Relaxed structures: SrFeN2

Films of SrFeN2 were cut with (001), (010) or (110) faces. Each has the bulk's composition, and bare surfaces. Indices refer to the conventional cell of the ordered crystal (P21/c). The in-plane lattice was held at the bulk's, and all atoms relaxed.

SrFeN2 (P21/c), relaxed in PBEsol:
{"group": "P2_1/c", "cell": {"a": 5.898, "b": 7.665, "c": 5.449, "beta": 115.31}, "sites": [["Fe", "4e", 0.4075, 0.6336, 0.4031], ["N", "4e", 0.2543, 0.0738, 0.8945], ["N", "4e", 0.3538, 0.699, 0.082], ["Sr", "4e", 0.1778, 0.0873, 0.3329]]}

The (001) surface of SrFeN2 (P21/c), 12.3 Å film, relaxed in r2SCAN:
40
Lattice="5.9512 0 0 0 7.761 0 0 0 24.4976" pbc="T T F"
Sr 0.035 6.875 6.668
N 2.696 6.224 6.928
N 5.27 4.589 7.198
N 5.188 1.392 7.504
Fe 4.663 3.022 7.585
Fe 3.627 5.143 7.794
N 3.079 3.376 8.091
Sr 2.716 0.667 8.229
Sr 1.043 4.615 9.101
N 0.535 7.243 9.231
Fe 5.658 1.144 9.251
N 3.779 5.756 9.445
N 0.533 2.337 10.183
Fe 4.929 6.837 10.215
N 4.2 0.709 10.31
Sr 3.9 3.391 10.636
Sr 2.06 7.076 11.427
Fe 0.929 2.822 11.786
N 1.737 4.453 11.756
N 5.399 6.191 11.753
N 1.654 1.57 12.745
N 5.316 3.308 12.742
Fe 0.172 4.939 12.711
Sr 4.993 0.685 13.071
Sr 3.153 4.37 13.862
N 2.852 7.052 14.188
Fe 2.123 0.924 14.283
N 0.568 5.424 14.315
N 3.274 2.005 15.053
Fe 1.394 6.617 15.246
N 0.567 0.518 15.266
Sr 0.059 3.146 15.397
Sr 4.337 7.094 16.269
N 3.973 4.385 16.406
Fe 3.426 2.618 16.704
Fe 2.39 4.739 16.913
N 1.864 6.369 16.993
N 1.783 3.172 17.3
N 4.356 1.537 17.57
Sr 1.066 0.886 17.83

The (001) surface of SrFeN2 (P21/c), 12.3 Å film, relaxed in PBEsol:
40
Lattice="5.8977 0 0 0 7.6654 0 0 0 24.4976" pbc="T T F"
Sr 0.012 6.756 6.674
N 2.577 6.095 6.902
N 5.178 4.503 7.197
N 5.085 1.306 7.512
Fe 4.601 2.933 7.638
Fe 3.54 5.046 7.784
N 3.01 3.297 8.123
Sr 2.67 0.592 8.243
Sr 0.996 4.535 9.113
N 0.516 7.115 9.212
Fe 5.564 1.095 9.266
N 3.722 5.727 9.379
N 0.479 2.284 10.208
Fe 4.857 6.751 10.217
N 4.105 0.717 10.33
Sr 3.869 3.363 10.644
Sr 2.011 7.023 11.425
N 1.738 4.411 11.738
N 5.366 6.103 11.731
Fe 0.904 2.792 11.79
Fe 0.187 4.873 12.708
N 1.623 1.562 12.767
N 5.251 3.255 12.759
Sr 4.978 0.642 13.072
Sr 3.12 4.303 13.854
N 2.884 6.948 14.167
Fe 2.132 0.915 14.281
N 0.612 5.382 14.29
N 3.267 1.939 15.119
Fe 1.425 6.571 15.232
N 0.576 0.551 15.286
Sr 0.096 3.13 15.385
Sr 4.319 7.073 16.255
N 3.979 4.368 16.375
Fe 3.45 2.619 16.714
Fe 2.388 4.733 16.86
N 1.904 6.36 16.986
N 1.812 3.162 17.3
N 4.412 1.57 17.595
Sr 1.079 0.909 17.824

The (010) surface of SrFeN2 (P21/c), 15.3 Å film, relaxed in r2SCAN:
32
Lattice="5.4386 -0.0154 0 -2.5319 5.3857 0 0 0 27.1999" pbc="T T F"
N 0.951 1.789 6.6
Sr 3.757 1.058 6.691
Fe 1.205 3.224 7.34
N 0.015 4.389 7.814
N 2.748 3.614 7.866
Fe -1.181 3.357 8.661
N 4.203 1.491 9.133
Sr 1.304 0.921 9.181
Sr 1.531 4.41 10.339
N -1.299 4.016 10.361
Fe 3.921 2.19 10.754
N 2.332 1.894 11.318
N -0.414 1.884 12.044
Fe 1.193 2.184 12.555
Sr -1.184 4.42 12.948
N 1.403 3.991 13.027
N 1.504 1.379 14.173
Sr 4.091 0.95 14.252
Fe 1.714 3.186 14.645
N 3.321 3.486 15.156
N 0.575 3.476 15.882
Fe -1.015 3.181 16.446
N 4.206 1.354 16.839
Sr 1.375 0.961 16.861
Sr 1.603 4.449 18.019
N -1.296 3.88 18.067
Fe 4.087 2.013 18.539
N 0.158 1.757 19.334
N 2.892 0.981 19.386
Fe 1.702 2.146 19.86
Sr -0.85 4.312 20.509
N 1.956 3.581 20.6

The (010) surface of SrFeN2 (P21/c), 15.3 Å film, relaxed in PBEsol:
32
Lattice="5.4489 0.0001 0 -2.5216 5.3314 0 0 0 27.1999" pbc="T T F"
N 0.927 1.78 6.676
Sr 3.731 1.084 6.777
Fe 1.196 3.205 7.437
N 2.771 3.548 7.923
N 0.03 4.401 7.902
Fe -1.161 3.33 8.72
N 4.235 1.473 9.171
Sr 1.305 0.932 9.27
N -1.305 3.994 10.405
Sr 1.559 4.377 10.369
Fe 3.954 2.187 10.778
N 2.383 1.88 11.373
N -0.383 1.871 12.056
Fe 1.216 2.167 12.577
N 1.413 3.981 13.01
Sr -1.163 4.366 12.981
Sr 4.09 0.965 14.219
N 1.514 1.351 14.189
Fe 1.711 3.165 14.623
N 3.311 3.46 15.144
N 0.544 3.451 15.827
Fe -1.026 3.145 16.421
Sr 1.369 0.954 16.831
N 4.233 1.338 16.794
Sr 1.623 4.4 17.93
N -1.308 3.858 18.029
Fe 4.088 2.002 18.48
N 2.897 0.93 19.298
N 0.156 1.783 19.277
Fe 1.732 2.127 19.763
Sr -0.803 4.247 20.423
N 2 3.551 20.524

The (110) surface of SrFeN2 (P21/c), 8.8 Å film, relaxed in r2SCAN:
32
Lattice="5.4386 -0.0088 0 -2.5319 9.4467 0 0 0 20.961" pbc="T T F"
Sr 1.132 1.758 6.482
N 3.804 2.077 6.888
N -1.412 6.644 6.926
Sr 1.242 6.751 7.229
Fe -1.496 8.241 7.267
N 2.484 9.015 7.339
N -0.186 9.15 7.792
Fe 3.794 0.602 7.937
Fe 4.272 2.856 8.402
N 0.531 3.276 8.407
N 3.135 3.988 8.995
Fe 1.518 4.209 9.482
Sr -1.442 6.315 9.548
N 4.042 1.35 9.598
N 1.201 6.042 9.727
Sr 1.185 1.119 9.974
Sr 1.317 8.526 10.987
N 1.3 3.604 11.234
Sr 3.943 3.331 11.413
N -1.541 8.296 11.363
Fe 0.983 5.437 11.479
N -0.633 5.658 11.966
N 1.971 6.37 12.554
Fe -1.771 6.79 12.559
Fe -1.293 9.044 13.024
N 2.688 0.496 13.169
N 0.017 0.631 13.622
Fe 3.997 1.405 13.694
Sr 1.26 2.895 13.732
N 3.913 3.002 14.035
N -1.303 7.569 14.073
Sr 1.369 7.888 14.479

The (110) surface of SrFeN2 (P21/c), 8.8 Å film, relaxed in PBEsol:
32
Lattice="5.4489 0 0 -2.5216 9.3372 0 0 0 20.961" pbc="T T F"
Sr 1.14 1.737 6.52
N 3.806 2.082 6.898
N -1.36 6.542 6.97
Sr 1.269 6.748 7.286
Fe -1.458 8.143 7.304
N 2.555 8.976 7.357
N -0.154 9.062 7.834
Fe 3.818 0.613 7.962
Fe 4.292 2.828 8.421
N 0.545 3.212 8.426
N 3.114 3.929 8.971
Fe 1.515 4.171 9.499
N 4.068 1.353 9.622
Sr -1.423 6.214 9.553
N 1.214 6.002 9.734
Sr 1.185 1.094 9.955
Sr 1.336 8.448 11.006
N 1.308 3.54 11.227
N -1.547 8.189 11.339
Sr 3.944 3.329 11.408
Fe 1.006 5.371 11.462
N -0.592 5.614 11.99
N 1.976 6.33 12.535
Fe -1.771 6.714 12.54
Fe -1.296 8.93 12.999
N 2.676 0.48 13.127
N -0.033 0.567 13.604
Fe 3.98 1.399 13.657
Sr 1.253 2.794 13.675
N 3.881 3.001 13.991
N -1.284 7.46 14.063
Sr 1.382 7.805 14.441
